Relaxed crystal structures

Ni2Mo3O12 (C2/c), relaxed in r2SCAN+U:
{"group": "C2/c", "cell": {"a": 15.424, "b": 8.959, "c": 9.02, "beta": 121.9}, "sites": [["Ni", "8f", 0.1131, 0.2497, 0.0725], ["Mo", "4e", 0, 0.0087, 0.25], ["Mo", "8f", 0.1447, 0.4134, 0.7686], ["O", "8f", 0.0327, 0.3275, 0.6074], ["O", "8f", 0.0536, 0.116, 0.1569], ["O", "8f", 0.0991, 0.1066, 0.91], ["O", "8f", 0.1322, 0.3882, 0.2376], ["O", "8f", 0.1667, 0.3833, 0.9828], ["O", "8f", 0.2462, 0.3418, 0.7577]]}

K3Mo2O8 (C2/c), relaxed in r2SCAN+U:
{"group": "C2/c", "cell": {"a": 14.878, "b": 6.255, "c": 10.383, "beta": 106.26}, "sites": [["K", "4e", 0, 0.7301, 0.25], ["K", "8f", 0.1975, 0.6911, 0.6571], ["Mo", "8f", 0.1009, 0.1797, 0.4657], ["O", "8f", -0.0267, 0.1193, 0.4195], ["O", "8f", 0.1113, 0.393, 0.3625], ["O", "8f", 0.146, 0.2662, 0.6323], ["O", "8f", 0.1638, -0.0382, 0.4307]]}

Li5Mo3O12 (P-1), relaxed in r2SCAN+U:
{"group": "P-1", "cell": {"a": 9.078, "b": 8.774, "c": 8.998, "alpha": 109.36, "beta": 107.64, "gamma": 108.59}, "sites": [["Li", "2i", 0.8024, 0.389, 0.5655], ["Li", "2i", 0.5864, 0.8027, 0.4151], ["Li", "2i", 0.3936, 0.5811, 0.797], ["Li", "2i", 0.9066, 0.1364, 0.7323], ["Li", "2i", 0.2754, 0.12, 0.8711], ["Mo", "2i", 0.4517, 0.0365, 0.2127], ["Mo", "2i", 0.2589, 0.4944, 0.0778], ["Mo", "2i", 0.0511, 0.2304, 0.4681], ["O", "2i", 0.5547, 0.8859, 0.2249], ["O", "2i", 0.3088, 0.6463, 0.9799], ["O", "2i", 0.9159, 0.2401, 0.5743], ["O", "2i", 0.332, 0.0265, 0.3352], ["O", "2i", 0.3722, 0.3655, 0.0543], ["O", "2i", 0.0486, 0.368, 0.3679], ["O", "2i", 0.6158, 0.263, 0.3181], ["O", "2i", 0.3318, 0.6287, 0.3052], ["O", "2i", 0.2722, 0.3185, 0.6262], ["O", "2i", 0.3223, 0.9885, 1.0012], ["O", "2i", 0.0378, 0.3443, 0.9642], ["O", "2i", 0.9654, 0.0002, 0.3052]]}

Cs3Mo2O8 (C2/c), relaxed in r2SCAN+U:
{"group": "C2/c", "cell": {"a": 16.053, "b": 6.533, "c": 11.261, "beta": 102.81}, "sites": [["Cs", "4e", 0, 0.7437, 0.25], ["Cs", "8f", 0.1935, 0.7072, 0.6573], ["Mo", "8f", 0.1032, 0.188, 0.4681], ["O", "8f", -0.0132, 0.1418, 0.4435], ["O", "8f", 0.116, 0.4116, 0.3887], ["O", "8f", 0.1498, 0.2256, 0.6229], ["O", "8f", 0.1535, -0.0144, 0.4103]]}

Rb3Mo2O8 (C2/c), relaxed in r2SCAN+U:
{"group": "C2/c", "cell": {"a": 15.419, "b": 6.316, "c": 10.795, "beta": 104.08}, "sites": [["Rb", "4e", 0, 0.7427, 0.25], ["Rb", "8f", 0.1965, 0.7069, 0.6583], ["Mo", "8f", 0.1021, 0.1874, 0.4661], ["O", "8f", -0.0199, 0.1345, 0.4328], ["O", "8f", 0.1143, 0.4087, 0.3749], ["O", "8f", 0.1483, 0.2481, 0.6274], ["O", "8f", 0.1582, -0.0261, 0.418]]}

Cs3Mo2O8 (C2/m), relaxed in r2SCAN+U:
{"group": "C2/m", "cell": {"a": 10.877, "b": 6.652, "c": 8.109, "beta": 108.92}, "sites": [["Cs", "2b", 0, 0.5, 0], ["Cs", "4i", 0.3076, 0, 0.4044], ["Mo", "4i", -0.065, 0, 0.2121], ["O", "4i", -0.1076, 0, -0.0288], ["O", "4i", -0.2131, 0, 0.2534], ["O", "8j", 0.0208, 0.2172, 0.3057]]}

Cs3Mo2O8 (C2/c), relaxed in r2SCAN+U:
{"group": "C2/c", "cell": {"a": 11.37, "b": 6.415, "c": 17.552, "beta": 119.47}, "sites": [["Cs", "4a", 0, 0, 0], ["Cs", "8f", -0.2037, 0.0603, 0.2001], ["Mo", "8f", -0.1101, 0.5703, 0.1062], ["O", "8f", -0.2118, 0.6025, -0.0141], ["O", "8f", -0.0189, 0.3386, 0.1243], ["O", "8f", -0.2132, 0.5452, 0.1542], ["O", "8f", 0.0053, 0.7752, 0.1535]]}

Cs3Mo2O8 (C2/m), relaxed in r2SCAN+U:
{"group": "C2/m", "cell": {"a": 11.295, "b": 19.203, "c": 8.746, "beta": 116.74}, "sites": [["Cs", "2a", 0, 0, 0], ["Cs", "4g", 0, 0.3297, 0], ["Cs", "4i", 0.8105, 0, 0.3974], ["Cs", "8j", -0.207, 0.3384, 0.3932], ["Mo", "4i", 0.4358, 0, 0.2047], ["Mo", "8j", -0.1094, 0.1794, 0.2161], ["O", "4i", 0.3905, 0, -0.0268], ["O", "8j", -0.2065, 0.1969, -0.0151], ["O", "4i", 0.2909, 0, 0.2315], ["O", "8j", -0.0229, 0.1, 0.2482], ["O", "8j", 0.5293, 0.074, 0.3028], ["O", "8j", -0.2159, 0.1728, 0.3113], ["O", "8j", 0.004, 0.2468, 0.3098]]}

Rb3Mo2O8 (C2/m), relaxed in r2SCAN+U:
{"group": "C2/m", "cell": {"a": 10.776, "b": 18.471, "c": 8.342, "beta": 116.52}, "sites": [["Rb", "2a", 0, 0, 0], ["Rb", "4g", 0, 0.3315, 0], ["Rb", "4i", 0.8107, 0, 0.4136], ["Rb", "8j", -0.2043, 0.3364, 0.3974], ["Mo", "4i", 0.4325, 0, 0.2074], ["Mo", "8j", -0.1073, 0.1781, 0.2153], ["O", "4i", 0.3834, 0, -0.036], ["O", "8j", -0.2094, 0.1954, -0.0274], ["O", "4i", 0.2824, 0, 0.24], ["O", "8j", -0.0145, 0.0962, 0.2529], ["O", "8j", 0.5302, 0.0768, 0.309], ["O", "8j", -0.2184, 0.1714, 0.3157], ["O", "8j", 0.01, 0.2487, 0.3103]]}

Cs3Mo2O8 (P1), relaxed in r2SCAN+U:
{"group": "P1", "cell": {"a": 6.422, "b": 8.532, "c": 11.444, "alpha": 101.14, "beta": 90.57, "gamma": 109.51}, "sites": [["Cs", "1a", 0, 0, 0], ["Cs", "1a", 0.0237, 0.188, 0.6511], ["Cs", "1a", 0.2656, 0.5968, 0.1126], ["Cs", "1a", 0.4436, 0.9719, 0.4588], ["Cs", "1a", 0.5775, 0.2102, 0.1839], ["Cs", "1a", 0.7451, 0.574, 0.5316], ["Mo", "1a", 0.1427, 0.3582, 0.3665], ["Mo", "1a", 0.4553, 0.7729, 0.807], ["Mo", "1a", 0.5921, 0.395, 0.8505], ["Mo", "1a", 0.8731, 0.8192, 0.279], ["O", "1a", 0.1118, 0.2843, 0.2089], ["O", "1a", 0.1324, 0.8898, 0.2174], ["O", "1a", 0.1853, 0.7456, 0.7187], ["O", "1a", 0.2059, 0.5798, 0.7206], ["O", "1a", 0.2485, 0.5823, 0.3982], ["O", "1a", 0.3306, 0.2826, 0.4324], ["O", "1a", 0.3604, 0.286, 0.9172], ["O", "1a", 0.4352, 0.8905, 0.9443], ["O", "1a", 0.5787, 0.287, 0.7037], ["O", "1a", 0.5836, 0.6164, 0.8506], ["O", "1a", 0.6626, 0.8904, 0.7323], ["O", "1a", 0.6865, 0.895, 0.2121], ["O", "1a", 0.7661, 0.595, 0.2461], ["O", "1a", 0.8301, 0.4036, 0.9276], ["O", "1a", 0.8826, 0.2862, 0.427], ["O", "1a", 0.9041, 0.8925, 0.4366]]}
